Relaxed surfaces of CaNi4Zn (Cmmm)

Miller indices refer to the conventional cell with roughly a = 4.8 Å, b = 8.6 Å, c = 4.0 Å. A slab's termination, or an adsorbate's site, needn't be the most stable one. Unless it was free, the lattice is the bulk crystal's, which may come from another functional.

A (131) slab (10 Ca, 40 Ni and 10 Zn atoms), relaxed in r2SCAN+rVV10:
60
Lattice="6.2308 0 0 1.2205 12.5897 0 0 0 25.4944" pbc="T T F"
Ni 7.215 12.435 7.756
Ca 1.888 1.826 8.358
Ca 2.482 8.142 8.378
Zn 5.024 1.867 8.571
Ni 2.246 5.045 8.631
Ni 4.501 5.988 8.639
Zn 5.592 8.163 8.588
Ni 2.823 11.38 8.635
Ni 5.076 12.21 8.573
Ni 6.863 10.328 8.721
Ni 6.298 4.131 8.758
Ni 4.066 3.878 9.557
Ni 4.651 10.16 9.59
Ni 1.875 3.68 10.473
Ni 2.474 9.956 10.478
Ni 3.71 1.825 10.711
Ni 5.92 2.813 10.65
Zn 3.113 5.925 10.666
Ca 6.265 5.943 10.723
Ni 4.308 8.084 10.692
Ni 6.531 9.058 10.664
Zn 3.741 12.232 10.658
Ca 6.884 12.242 10.665
Ni 1.557 1.678 11.69
Ni 2.171 7.963 11.714
Ni 5.591 1.549 12.619
Ni 3.44 0.572 12.741
Zn 0.632 3.719 12.747
Ca 3.747 3.719 12.747
Ni 6.211 7.837 12.656
Zn 1.242 10.014 12.747
Ca 4.357 10.014 12.747
Ni 4.054 6.866 12.753
Ni 2.503 12.19 12.839
Ni 1.903 5.889 12.876
Ni 5.937 5.761 13.804
Ni 6.544 12.065 13.78
Ca 1.229 1.495 14.772
Zn 4.381 1.513 14.829
Ni 1.574 4.625 14.844
Ni 3.784 5.613 14.783
Ca 1.83 7.786 14.83
Zn 4.973 7.795 14.836
Ni 2.184 10.97 14.83
Ni 4.406 11.944 14.803
Ni 5.619 3.758 15.022
Ni 6.24 10.072 15.016
Ni 3.428 3.56 15.937
Ni 4.064 9.868 15.904
Ni 1.196 3.307 16.737
Ni 1.852 9.7 16.774
Ni 2.993 1.45 16.856
Ni 5.248 2.393 16.864
Zn 2.47 5.571 16.924
Ni 3.638 7.817 16.921
Ni 5.892 8.647 16.859
Zn 3.122 11.864 16.906
Ca 5.606 5.612 17.137
Ca 6.232 11.886 17.117
Ni 1.499 7.593 17.738

A (201) slab (10 Ca, 40 Ni and 10 Zn atoms), relaxed in r2SCAN+rVV10:
60
Lattice="8.6453 0 0 0 9.2331 0 0 0 25.3135" pbc="T T F"
Zn 0 0.561 7.663
Ca 4.323 2.239 8.368
Ca 0 6.726 8.397
Ni 2.179 4.405 8.643
Ni 6.466 4.405 8.643
Ni 2.075 8.943 8.58
Ni 6.571 8.943 8.58
Ni 1.579 2.057 8.682
Ni 7.066 2.057 8.682
Ni 2.99 6.638 8.665
Ni 5.655 6.638 8.665
Zn 0 3.782 9.489
Zn 4.323 8.501 9.482
Ni 2.781 0.867 10.535
Ni 5.864 0.867 10.535
Ca 0 0.825 10.645
Ni 2.172 3.163 10.64
Ni 6.473 3.163 10.64
Ni 1.544 5.461 10.594
Ni 7.101 5.461 10.594
Ni 2.173 7.745 10.581
Ni 6.473 7.745 10.581
Ca 4.323 5.424 10.682
Zn 4.323 2.502 11.61
Zn 0 7.122 11.581
Ni 1.587 8.791 12.615
Ca 4.323 8.792 12.638
Ni 7.058 8.791 12.615
Ni 2.161 1.868 12.657
Ni 6.484 1.868 12.657
Ca 0 4.176 12.675
Ni 2.736 4.178 12.698
Ni 5.91 4.178 12.698
Ni 2.161 6.484 12.657
Ni 6.484 6.484 12.657
Zn 0 1.234 13.703
Zn 4.323 5.847 13.732
Ca 0 7.544 14.631
Ni 2.151 0.572 14.674
Ni 6.494 0.572 14.674
Ca 4.323 2.91 14.669
Ni 2.15 5.224 14.733
Ni 6.495 5.224 14.733
Ni 2.779 7.508 14.72
Ni 5.867 7.508 14.72
Ni 1.542 2.868 14.778
Ni 7.104 2.868 14.778
Zn 0 4.467 15.831
Zn 4.323 9.187 15.825
Ni 2.744 1.678 16.632
Ni 5.902 1.678 16.632
Ni 1.332 6.331 16.648
Ni 7.313 6.331 16.648
Ni 2.248 4.025 16.733
Ni 6.397 4.025 16.733
Ni 2.144 8.564 16.671
Ni 6.502 8.564 16.671
Ca 0 1.496 16.945
Ca 4.323 6.242 16.917
Zn 4.323 3.174 17.65

A (110) slab (4 Ca, 16 Ni and 4 Zn atoms), relaxed in r2SCAN+rVV10 with the first 12 atoms held:
24
Lattice="3.9339 0 0 0 4.952 0 0 0 30.5506" pbc="T T F"
Ni 0 4.911 11.728
Ni 1.967 1.06 12.496
Zn 1.967 3.536 12.496
Ni 0 2.161 13.264
Ni 1.967 2.239 14.605
Ca 0 4.715 14.605
Ni 0 2.316 15.946
Zn 1.967 0.941 16.714
Ni 1.967 3.417 16.714
Ni 0 4.519 17.482
Ca 0 2.12 18.823
Ni 1.967 4.596 18.823
Ni 0 2.521 7.83
Zn 1.967 1.13 8.176
Ni 1.967 3.588 8.41
Ni 0 4.825 8.826
Ca 0 2.361 10.425
Ni 1.967 4.824 10.383
Ni 0 4.652 20.189
Zn 1.967 3.306 20.933
Ni 1.967 0.793 20.954
Ni 0 1.914 21.68
Ni 1.967 2.001 22.945
Ca 0 4.465 23.106

A (010) slab (4 Ca, 16 Ni and 4 Zn atoms), relaxed in r2SCAN+rVV10 with the first 12 atoms held:
24
Lattice="3.9339 0 0 0 4.8318 0 0 0 30.7358" pbc="T T F"
Ni 0 2.416 11.833
Ni 1.967 1.208 12.419
Ni 1.967 3.624 12.419
Ni 0 0 13.006
Zn 1.967 0 14.58
Ca 0 2.416 14.58
Ni 0 0 16.155
Ni 1.967 1.208 16.742
Ni 1.967 3.624 16.742
Ni 0 2.416 17.328
Ca 0 0 18.903
Zn 1.967 2.416 18.903
Ni 0 0 7.625
Ni 1.967 1.176 8.184
Ni 1.967 3.656 8.184
Ni 0 2.416 8.307
Ca 0 0 10.239
Zn 1.967 2.416 10.237
Ni 0 2.416 20.498
Ni 1.967 1.229 21.089
Ni 1.967 3.603 21.089
Ni 0 0 21.666
Zn 1.967 0 23.138
Ca 0 2.416 23.239

A (221) slab (12 Ca, 48 Ni and 12 Zn atoms), relaxed in r2SCAN+rVV10:
72
Lattice="9.2331 0 0 -2.5286 9.5757 0 0 0 26.172" pbc="T T F"
Ca -2.441 9.568 7.575
Ni 2.036 8.238 8.349
Zn 6.33 0.456 8.447
Ni 3.303 3.417 8.35
Zn 5.053 5.225 8.383
Ni 1.038 2.759 8.53
Ni 5.59 2.785 8.53
Ni 4.347 7.602 8.506
Ni -0.264 7.678 8.514
Ni 7.907 2.333 8.789
Ni 6.646 7.046 8.831
Ca 2.044 5.672 9.212
Ca 3.367 0.904 9.319
Ni 6.777 4.303 9.89
Ni 5.464 9.025 10.012
Zn 0.404 1.316 10.32
Ni -0.202 3.711 10.327
Ni 4.436 3.734 10.336
Zn -0.826 6.091 10.265
Ni -1.477 8.524 10.313
Ni 3.146 8.507 10.336
Ni 2.105 3.213 10.539
Ni 0.829 7.982 10.541
Ca 6.705 1.79 11.23
Ca 5.432 6.534 11.236
Ni 2.104 0.357 11.902
Ni 0.835 5.154 11.902
Ni 7.741 4.599 12.136
Zn 2.489 6.993 12.144
Zn 3.761 2.216 12.153
Ni 3.128 4.611 12.152
Ni 1.867 9.397 12.157
Ni 6.485 9.382 12.161
Ni 5.442 4.069 12.443
Ni 4.184 8.861 12.419
Ca 0.832 2.661 13.093
Ca -0.449 7.438 13.079
Ni 4.174 6.03 13.729
Ni 5.432 1.238 13.753
Ni 3.131 0.717 14.011
Ni 7.749 0.702 14.015
Zn 7.127 3.106 14.028
Ni 1.875 5.5 14.036
Ni 6.488 5.488 14.02
Zn 5.855 7.883 14.019
Ni 0.808 0.166 14.27
Ni -0.452 4.945 14.27
Ca 4.184 3.565 14.936
Ca 2.911 8.31 14.942
Ni -0.446 2.117 15.631
Ni -1.722 6.886 15.633
Ni 6.47 1.592 15.836
Ni 0.585 6.388 15.845
Ni 5.18 6.365 15.836
Ni 1.86 1.575 15.858
Zn 1.209 4.008 15.907
Zn -0.021 8.783 15.852
Ni 4.152 1.074 16.16
Ni 2.839 5.796 16.282
Ca 6.249 9.195 16.853
Ca 7.572 4.427 16.96
Ni 2.97 3.053 17.341
Ni 1.709 7.766 17.383
Ni -0.655 7.34 17.642
Ni 4.026 7.314 17.642
Zn 5.815 0.067 17.725
Ni 0.647 2.421 17.658
Ni 5.269 2.497 17.666
Ni 7.58 1.861 17.823
Zn 4.563 4.874 17.789
Ni 6.313 6.682 17.822
Ca 2.824 0.531 18.597

A (331) slab (16 Ca, 64 Ni and 16 Zn atoms), relaxed in r2SCAN+rVV10:
96
Lattice="9.9039 0 0 2.3573 12.5328 0 0 0 25.6114" pbc="T T F"
Ni 5.026 0.389 7.648
Ca 7.586 2.3 8.127
Zn 3.797 8.5 8.104
Ca 2.651 2.352 8.158
Zn 8.756 8.645 8.16
Ni 7.256 10.638 8.236
Ni 6.29 8.485 8.284
Ni 11.248 8.462 8.293
Ni 5.081 6.433 8.411
Ni 10.022 6.431 8.375
Ni 2.492 10.515 8.435
Ni 5.095 4.145 8.9
Ni 10.038 4.139 8.909
Ni 5.029 10.253 9.252
Ca 2.574 6.009 9.43
Ca 7.547 6.027 9.44
Zn 8.803 12.207 9.4
Zn 3.776 12.325 9.445
Ni 5.068 1.833 9.453
Ni 9.968 1.835 9.536
Ni 10.163 10.168 9.499
Ni 6.223 12.304 9.526
Ni 11.275 12.26 9.558
Ni 5.081 7.913 10.206
Ni 10.036 7.856 10.192
Ni 4.969 5.558 10.741
Ni 7.7 1.348 10.79
Zn 1.432 3.45 10.83
Ni 3.893 3.418 10.804
Ni 8.824 3.445 10.821
Zn 6.382 3.463 10.83
Ni 9.939 5.545 10.757
Ca 7.505 9.725 10.781
Ni 2.736 1.334 10.874
Ca 2.645 9.669 10.891
Ni 5.075 11.505 11.447
Ni 10.027 11.568 11.469
Ni 9.935 9.273 12.045
Ca 0.211 0.861 12.149
Ca 5.193 0.857 12.127
Zn 6.369 7.101 12.136
Ni 8.841 7.136 12.142
Ni 2.8 5.041 12.171
Ni 7.745 5.035 12.241
Zn 1.419 7.131 12.152
Ni 3.895 7.135 12.16
Ni 5.046 9.221 12.186
Ni 2.723 2.734 12.813
Ni 7.656 2.702 12.798
Ni 2.634 0.4 13.37
Ni 7.578 0.394 13.441
Ni 7.69 8.747 13.425
Ca 5.185 4.579 13.484
Ca 10.168 4.575 13.462
Ni 3.895 10.832 13.47
Ni 8.841 10.833 13.452
Zn 11.317 10.838 13.46
Zn 6.366 10.868 13.475
Ni 2.801 8.695 13.567
Ni 2.709 6.4 14.142
Ni 7.661 6.464 14.164
Ni 7.643 4.101 14.737
Ca 10.09 8.299 14.72
Ni 1.554 1.991 14.791
Zn 3.997 1.973 14.782
Ni 6.486 2.018 14.808
Zn 8.946 1.986 14.782
Ni 2.679 4.087 14.821
Ca 5.231 8.243 14.83
Ni 2.797 12.423 14.854
Ni 7.767 12.41 14.87
Ni 2.7 10.113 15.42
Ni 7.655 10.055 15.406
Ni 10.314 3.6 16.075
Ni 1.461 5.708 16.053
Ni 6.513 5.664 16.085
Ni 2.573 7.8 16.112
Ni 5.31 3.602 16.158
Zn 8.96 5.643 16.166
Zn 3.933 5.761 16.211
Ca 5.188 11.941 16.172
Ca 10.162 11.96 16.181
Ni 7.707 7.715 16.36
Ni 0.34 1.296 16.702
Ni 5.284 1.29 16.712
Ni 10.244 7.453 17.177
Ni 2.714 11.537 17.237
Ni 7.655 11.536 17.2
Ni 6.446 9.483 17.328
Ni 11.392 9.507 17.318
Ni 5.48 7.331 17.375
Ca 2.793 3.135 17.485
Ca 7.727 3.083 17.454
Zn 3.98 9.323 17.451
Zn 8.939 9.468 17.508
Ni 5.352 5.046 17.963

A (111) slab (10 Ca, 40 Ni and 10 Zn atoms), relaxed in r2SCAN+rVV10 with the first 24 atoms held:
60
Lattice="6.2308 0 0 2.4838 9.1678 0 0 0 29.4041" pbc="T T F"
Zn 1.852 2.03 12.349
Ca 4.968 2.03 12.349
Ni 7.146 4.322 12.349
Ca 3.094 6.614 12.349
Zn 6.209 6.614 12.349
Ni 5.273 8.906 12.349
Ni 3.094 4.023 13.264
Ni 7.451 8.607 13.264
Ni 0.915 0.246 13.788
Ni 5.273 4.83 13.788
Ni 3.094 1.053 14.312
Ni 7.451 5.637 14.312
Ni 5.273 0.754 15.226
Ca 1.22 3.045 15.226
Zn 4.336 3.045 15.226
Ni 3.399 5.337 15.226
Zn 2.462 7.629 15.226
Ca 5.578 7.629 15.226
Ni 1.22 0.454 16.14
Ni 5.578 5.038 16.14
Ni 3.399 1.261 16.665
Ni 7.756 5.845 16.665
Ni 5.578 2.068 17.189
Ni 3.704 6.652 17.189
Ni 2.425 6.382 7.798
Ni 4.621 7.338 8.124
Ni 6.538 2.916 8.181
Ni 2.399 3.917 8.583
Ni 6.811 8.046 8.639
Ca 2.498 1.079 9.176
Zn 5.61 0.992 9.382
Ni 4.617 3.278 9.471
Ni 2.785 7.906 9.491
Zn 3.808 5.609 9.56
Ca 6.774 5.571 9.568
Ni 6.813 2.948 10.428
Ni 4.992 7.703 10.367
Ni 2.768 3.784 10.896
Ni 7.172 8.412 10.92
Ni 0.661 0.077 11.396
Ni 4.945 4.581 11.476
Ni 1.512 1.753 18.11
Ca 3.72 4.087 18.067
Zn 6.793 4.059 18.093
Ni 5.875 6.349 18.122
Ca 8.061 8.612 18.105
Zn 4.959 8.652 18.131
Ni 3.71 1.483 18.988
Ni 1.754 5.98 19.096
Ni 3.991 6.883 19.492
Ni 5.911 2.281 19.58
Ni 1.948 3.192 19.924
Ni 6.198 7.551 20.181
Zn 4.819 0.439 20.883
Ni 4.021 2.812 20.865
Ni 2.204 7.423 20.924
Ca 1.684 0.612 21.003
Zn 3.098 5.08 21.005
Ca 6.177 4.846 21.107
Ni 4.409 7.042 21.69

A (131) slab (5 Ca, 20 Ni and 5 Zn atoms), relaxed in r2SCAN+rVV10 with the first 12 atoms held:
30
Lattice="6.2308 0 0 0.6102 6.2949 0 0 0 24.5444" pbc="T T F"
Ni 4.052 3.898 10.75
Ni 1.874 3.746 11.7
Ni 5.926 2.789 11.797
Zn 3.115 5.937 11.797
Ca 6.231 5.937 11.797
Ni 3.747 1.832 11.895
Ni 1.568 1.68 12.845
Ni 5.621 1.529 13.795
Ni 3.442 0.572 13.892
Zn 0.632 3.719 13.892
Ca 3.747 3.719 13.892
Ni 1.874 5.909 13.989
Ca 4.338 4.031 7.468
Zn 1.21 4.101 7.635
Ni 4.11 0.953 7.681
Ni 6.38 1.896 7.659
Ni 1.931 0.011 7.797
Ni 6.545 6.109 8.638
Ni 4.354 5.905 9.538
Ca 1.898 1.865 9.749
Zn 4.991 1.863 9.704
Ni 2.175 5 9.699
Ni 6.195 4.03 9.761
Ni 5.95 5.798 14.972
Ni 3.742 5.589 15.827
Ni 1.551 4.56 15.905
Zn 4.356 1.515 15.963
Ni 5.532 3.746 15.997
Ca 1.258 1.492 16.149
Ni 3.38 3.516 16.821

A (201) slab (5 Ca, 20 Ni and 5 Zn atoms), relaxed in r2SCAN+rVV10 with the first 12 atoms held:
30
Lattice="6.3244 0 0 -0.4154 6.3107 0 0 0 24.2841" pbc="T T F"
Ni 2.561 0.563 10.598
Ca 5.723 0.563 10.598
Ni 1.277 2.569 10.598
Ni 5.515 3.718 10.598
Ni 3.43 4.868 10.598
Zn 1.13 4.864 11.627
Ni 1.398 0.848 12.657
Ni 0.114 2.854 12.657
Ca 3.276 2.854 12.657
Ni 5.154 4.86 12.657
Ni 3.068 6.01 12.657
Zn 5.423 0.844 13.686
Zn 5.95 0.351 7.618
Ca 1.436 4.577 8.357
Ni 1.617 1.33 8.593
Ni 4.688 4.61 8.593
Ni 3.792 0.29 8.659
Ni 5.869 2.508 8.659
Zn 3.544 2.604 9.482
Ni 3.159 0.841 14.734
Ni 1.033 1.973 14.706
Ni 5.278 3.104 14.734
Ca 0.808 5.165 14.687
Ni 4.008 5.151 14.706
Zn 3.019 3.095 15.802
Ni 0.715 3.263 16.635
Ni 2.7 5.383 16.635
Ni 1.942 1.137 16.691
Ni 4.902 4.298 16.691
Ca 5.209 1.045 16.871

A (001) slab (4 Ca, 16 Ni and 4 Zn atoms), relaxed in r2SCAN+rVV10 with the first 12 atoms held:
24
Lattice="4.8318 0 0 2.4159 4.3226 0 0 0 28.7887" pbc="T T F"
Ca 0 0 11.444
Ni 2.416 1.575 11.444
Ni 4.832 2.748 11.444
Zn 2.416 0 13.411
Ni 1.208 2.161 13.411
Ni 3.624 2.161 13.411
Ca 0 0 15.378
Ni 2.416 1.575 15.378
Ni 4.832 2.748 15.378
Zn 2.416 0 17.345
Ni 1.208 2.161 17.345
Ni 3.624 2.161 17.345
Ca 0 0 7.331
Ni 2.416 1.606 7.58
Ni 4.832 2.717 7.58
Zn 2.416 0 9.474
Ni 1.208 2.161 9.482
Ni 3.624 2.161 9.482
Ni 2.416 1.59 19.298
Ni 4.832 2.733 19.298
Ca 0 0 19.362
Ni 1.208 2.161 21.228
Ni 3.624 2.161 21.228
Zn 2.416 0 21.253

A (021) slab (5 Ca, 20 Ni and 5 Zn atoms), relaxed in r2SCAN+rVV10 with the first 11 atoms held:
30
Lattice="4.8318 0 0 2.4159 5.8447 0 0 0 28.5072" pbc="T T F"
Ni 1.208 0.824 12.269
Ni 3.624 0.824 12.269
Ca 4.832 3.746 12.269
Ni 2.416 4.911 13.329
Zn 2.416 2.422 13.724
Ni 4.832 5.778 14.118
Ca 4.832 1.098 15.178
Ni 3.624 4.021 15.178
Ni 6.04 4.021 15.178
Ni 2.416 2.263 16.238
Zn 4.832 5.619 16.633
Ni 4.832 4.33 7.607
Zn 4.832 1.817 7.966
Ni 2.416 5.153 8.177
Ca 2.416 0.546 9.36
Ni 3.624 3.488 9.363
Ni 6.04 3.488 9.363
Ni 4.832 1.737 10.454
Zn 2.416 5.083 10.784
Ni 2.416 2.582 11.197
Ni 4.832 3.127 17.014
Ni 1.209 1.382 18.097
Ni 3.623 1.382 18.097
Ca 2.416 4.269 18.098
Ni 4.832 5.514 19.177
Zn 4.832 2.948 19.55
Ni 4.832 0.43 19.896
Ni 3.612 4.53 20.897
Ni 6.052 4.53 20.897
Ca 2.416 1.705 21.069

A (241) slab (14 Ca, 56 Ni and 14 Zn atoms), relaxed in r2SCAN+rVV10:
84
Lattice="9.2331 0 0 4.1759 11.9395 0 0 0 25.4547" pbc="T T F"
Zn 9.741 1.923 7.514
Ni 7.866 0.427 7.982
Ca 6.682 2.937 8.126
Ni 9.943 6.298 8.055
Ca 8.795 8.877 8.149
Ni 9.799 11.796 8.347
Ni 3.008 5.804 8.415
Ni 7.69 5.817 8.358
Ni 5.114 11.706 8.433
Ni 5.333 5.478 8.759
Ni 7.439 11.438 8.758
Zn 3.748 3.576 9.007
Zn 5.853 9.507 9.024
Ni 2.125 1.663 9.298
Ni 4.19 7.582 9.413
Ca 12.119 10.147 9.621
Ni 4.398 1.312 9.737
Ca 10.061 4.23 9.711
Ni 6.485 7.27 9.743
Ni 9.019 1.312 9.765
Ni 11.098 7.25 9.793
Ni 6.7 0.9 10.11
Ni 8.782 6.885 10.114
Zn 7.105 4.97 10.498
Zn 9.19 10.946 10.488
Ni 5.466 3.13 10.796
Ni 7.56 9.085 10.809
Ni 3.133 2.68 11.239
Ni 7.759 2.714 11.23
Ni 9.846 8.685 11.219
Ca 4.158 5.663 11.279
Ni 5.229 8.647 11.259
Ca 6.252 11.63 11.264
Ni 0.843 2.271 11.633
Ni 2.927 8.26 11.626
Zn 8.375 0.412 11.948
Zn 10.455 6.396 11.98
Ni 8.79 4.563 12.32
Ni 10.89 10.521 12.288
Ca 5.445 1.128 12.72
Ni 1.868 4.115 12.727
Ni 6.484 4.115 12.727
Ca 7.523 7.101 12.735
Ni 3.956 10.084 12.727
Ni 8.572 10.084 12.727
Ni 4.178 3.666 13.135
Ni 6.254 9.647 13.167
Zn 2.513 1.833 13.475
Zn 4.593 7.818 13.507
Ni 2.892 5.959 13.821
Ni 4.984 11.909 13.829
Ca 8.81 2.566 14.176
Ni 5.209 5.516 14.225
Ni 9.835 5.549 14.216
Ca 10.892 8.538 14.19
Ni 7.298 11.483 14.236
Ni 11.915 11.522 14.196
Ni 9.584 11.084 14.645
Ni 7.503 5.099 14.659
Zn 5.863 3.259 14.957
Zn 7.954 9.222 14.966
Ni 4.186 1.345 15.341
Ni 6.268 7.33 15.344
Ni 1.87 0.979 15.662
Ni 6.483 0.959 15.712
Ca 2.907 3.999 15.744
Ni 3.949 6.917 15.69
Ni 8.57 6.917 15.717
Ca 5.026 10.022 15.833
Ni 8.778 0.647 16.042
Ni 10.844 6.566 16.157
Zn 9.22 4.653 16.447
Zn 11.291 10.662 16.431
Ni 7.635 2.751 16.696
Ni 9.705 8.731 16.696
Ni 9.96 2.426 17.039
Ni 12.03 8.463 17.022
Ni 5.278 2.412 17.097
Ni 7.346 8.373 17.108
Ca 6.287 5.292 17.328
Ca 8.349 11.291 17.306
Ni 3.026 1.931 17.4
Ni 5.102 7.802 17.472
Zn 3.227 6.306 17.941
